Relaxed surfaces of SrTh2H6 (P-3m1)

Miller indices refer to the conventional cell with roughly a = 3.9 Å, c = 9.8 Å. A slab's termination, or an adsorbate's site, needn't be the most stable one. Unless it was free, the lattice is the bulk crystal's, which may come from another functional.

A (0001) slab (12 H, 2 Sr and 4 Th atoms), relaxed in r2SCAN with the first 9 atoms held:
18
Lattice="3.8856 0 0 -1.9428 3.365 0 0 0 33.8416" pbc="T T F"
Th 0 2.243 12.147
H 1.943 1.122 12.958
H 0 2.243 14.6
Th 1.943 1.122 15.411
H 0 0 16.148
H 1.943 1.122 17.693
Sr 0 0 18.721
H 0 2.243 19.748
H 0 0 21.293
H 1.943 1.122 7.874
Sr 0 0 8.835
H 0 2.243 9.867
H 0 0 11.394
Th 0 2.243 22.031
H 1.943 1.122 22.905
H 0 2.243 24.478
Th 1.943 1.122 25.249
H 0 0 26.015

A (01-11) slab (24 H, 4 Sr and 8 Th atoms), relaxed in r2SCAN:
36
Lattice="3.8856 0 0 -1.9428 10.4406 0 0 0 26.8346" pbc="T T F"
H 0 9.011 7.726
H 0 2.517 7.83
H 1.943 5.84 7.923
Sr 1.943 10.371 8.591
Th 1.943 3.58 8.727
Th 0 6.894 8.748
H 1.943 1.316 9.232
H 1.943 7.995 9.44
H 0 4.651 9.512
H 1.943 3.51 11.002
H 0 6.874 11.036
H 1.943 10.203 11.012
Sr 1.943 1.077 11.796
Th 1.943 8.049 11.807
Th 0 4.565 11.879
H 0 2.402 12.582
H 1.943 5.729 12.633
H 0 9.106 12.605
H 0 4.588 14.229
H 1.943 7.965 14.201
H 1.943 0.852 14.253
Sr 0 2.176 15.038
Th 1.943 5.646 15.027
Th 0 9.129 14.956
H 1.943 3.491 15.823
H 0 6.82 15.799
H 1.943 10.185 15.833
H 0 9.043 17.322
H 1.943 5.699 17.394
H 0 1.937 17.603
Th 0 6.8 18.087
Th 1.943 10.115 18.107
Sr 1.943 3.324 18.244
H 1.943 7.855 18.911
H 1.943 0.737 19.004
H 0 4.683 19.108

A (01-13) slab (30 H, 5 Sr and 10 Th atoms), relaxed in r2SCAN:
45
Lattice="3.8856 0 0 -1.9428 14.1277 0 0 0 29.8459" pbc="T T F"
H 1.943 4.832 9.344
Th 0 6.075 9.72
H 1.943 7.27 9.803
H 1.943 10.071 10.095
Sr 0 11.384 10.189
H 0 8.454 10.284
H 0 1.94 10.875
Th 1.943 3.175 11.045
H 0 4.483 11.353
H 0 7.069 11.772
Th 1.943 8.535 11.778
H 0 9.835 12.079
H 0 12.539 12.333
Sr 1.943 14.117 12.533
H 1.943 1.491 12.6
H 1.943 4.178 13.116
Th 0 5.527 13.481
H 1.943 6.907 13.617
H 1.943 9.582 13.952
Th 0 10.992 14.077
H 1.943 12.296 14.287
H 0 0.916 14.768
Sr 1.943 2.404 14.923
H 0 3.893 15.078
H 0 6.64 15.559
Th 1.943 7.945 15.769
H 0 9.354 15.894
H 0 12.03 16.228
Th 1.943 13.409 16.365
H 1.943 0.631 16.73
H 1.943 3.318 17.246
Sr 0 4.82 17.312
H 1.943 6.398 17.513
H 1.943 9.101 17.767
Th 0 10.401 18.068
H 1.943 11.868 18.074
H 0 0.326 18.493
Th 1.943 1.634 18.801
H 0 2.869 18.971
H 1.943 10.483 19.562
Sr 1.943 7.552 19.657
H 0 8.866 19.751
H 0 11.667 20.043
Th 1.943 12.862 20.126
H 0 14.105 20.502

A (01-12) slab (24 H, 4 Sr and 8 Th atoms), relaxed in r2SCAN with the first 14 atoms held:
36
Lattice="3.8856 0 0 0 11.9573 0 0 0 26.6295" pbc="T T F"
H 1.943 1.48 11.289
H 0 7.289 11.405
Th 1.943 8.59 11.876
H 1.943 4.02 12.274
H 0 9.831 12.388
Th 0 5.261 12.786
H 1.943 6.563 13.257
H 0 0.414 13.373
Sr 1.943 1.894 13.722
H 0 3.374 14.071
H 1.943 9.182 14.187
Th 0 10.484 14.658
H 0 5.914 15.055
H 1.943 11.725 15.17
H 0 8.327 7.627
Sr 1.943 9.818 8.212
H 0 11.268 8.408
H 1.943 5.391 8.659
Th 0 6.611 9.208
H 0 2.247 9.578
H 1.943 7.846 9.624
Th 1.943 3.449 10.075
H 0 4.672 10.53
H 1.943 10.466 10.538
Sr 0 11.939 10.88
Th 1.943 7.13 15.599
H 0 8.465 15.999
H 1.943 2.315 16.238
Sr 0 3.836 16.501
H 1.943 5.23 16.876
H 0 11.038 16.929
Th 1.943 0.317 17.395
H 1.943 7.887 17.829
H 0 1.591 17.968
Th 0 9.122 18.147
H 1.943 10.299 18.736
